Relaxed crystal structures

ZrNF (R-3m), relaxed in r2SCAN+D4:
{"group": "R-3m", "cell": {"a": 3.644, "c": 18.329}, "sites": [["Zr", "6c", 0, 0, 0.2363], ["N", "6c", 0, 0, 0.1198], ["F", "6c", 0, 0, 0.3672]]}

ZrNF (R-3m), relaxed in r2SCAN+D4:
{"group": "R-3m", "cell": {"a": 3.549, "c": 21.784}, "sites": [["Zr", "6c", 0, 0, 0.1068], ["N", "6c", 0, 0, 0.2052], ["F", "6c", 0, 0, 0.3834]]}

ThNF (R-3m), relaxed in r2SCAN+D4:
{"group": "R-3m", "cell": {"a": 3.999, "c": 20.268}, "sites": [["Th", "6c", 0, 0, 0.2389], ["N", "6c", 0, 0, 0.1222], ["F", "6c", 0, 0, 0.368]]}

ThNF (P-3m1), relaxed in r2SCAN+D4:
{"group": "P-3m1", "cell": {"a": 3.968, "c": 14.18}, "sites": [["Th", "2d", "2/3", "1/3", 0.1362], ["Th", "2c", 0, 0, 0.3429], ["N", "2c", 0, 0, 0.1772], ["N", "2d", "2/3", "1/3", 0.3015], ["F", "2d", "1/3", "2/3", 0.05], ["F", "2d", "1/3", "2/3", 0.4271]]}

ThNF (P-3m1), relaxed in r2SCAN+rVV10:
{"group": "P-3m1", "cell": {"a": 3.966, "c": 14.037}, "sites": [["Th", "2d", "2/3", "1/3", 0.1371], ["Th", "2c", 0, 0, 0.3459], ["N", "2c", 0, 0, 0.1786], ["N", "2d", "2/3", "1/3", 0.3041], ["F", "2d", "1/3", "2/3", 0.0502], ["F", "2d", "1/3", "2/3", 0.4309]]}

HfNF (Pmmn), relaxed in r2SCAN+D4:
{"group": "Pmmn", "origin": 2, "cell": {"a": 3.334, "b": 4.099, "c": 5.739}, "sites": [["Hf", "2b", 0.25, 0.75, 0.1603], ["N", "2a", 0.25, 0.25, 0.0697], ["F", "2a", 0.25, 0.25, 0.5944]]}

ThNBr (P4/nmm), relaxed in r2SCAN:
{"group": "P4/nmm", "origin": 2, "cell": {"a": 4.071, "c": 8.145}, "sites": [["Th", "2c", 0.25, 0.25, 0.1422], ["N", "2a", 0.75, 0.25, 0], ["Br", "2c", 0.25, 0.25, 0.6486]]}
